Relaxed crystal structures

Cr3O5 (P-1), relaxed in r2SCAN+U:
{"group": "P-1", "cell": {"a": 6.591, "b": 4.923, "c": 5.343, "alpha": 89.77, "beta": 101.55, "gamma": 67.68}, "sites": [["Cr", "2i", 0.1934, 0.4123, 0.1956], ["Cr", "2i", 0.4175, 0.7893, 0.3663], ["Cr", "2i", 0.8134, 0.0891, 0.266], ["O", "2i", 0.9014, 0.713, 0.1267], ["O", "2i", 0.1171, 0.1062, 0.3678], ["O", "2i", 0.2957, 0.5455, 0.5329], ["O", "2i", 0.4942, 0.897, 0.727], ["O", "2i", 0.7035, 0.3198, 0.9462]]}

Cr3O5 (C2/c), relaxed in PBE+U:
{"group": "C2/c", "cell": {"a": 9.83, "b": 5.068, "c": 7.08, "beta": 111.91}, "sites": [["Cr", "4a", 0, 0, 0], ["Cr", "8f", 0.1259, 0.493, 0.2143], ["O", "4e", 0, 0.7992, 0.25], ["O", "8f", 0.0812, 0.3411, 0.4456], ["O", "8f", 0.1872, 0.1525, 0.1546]]}
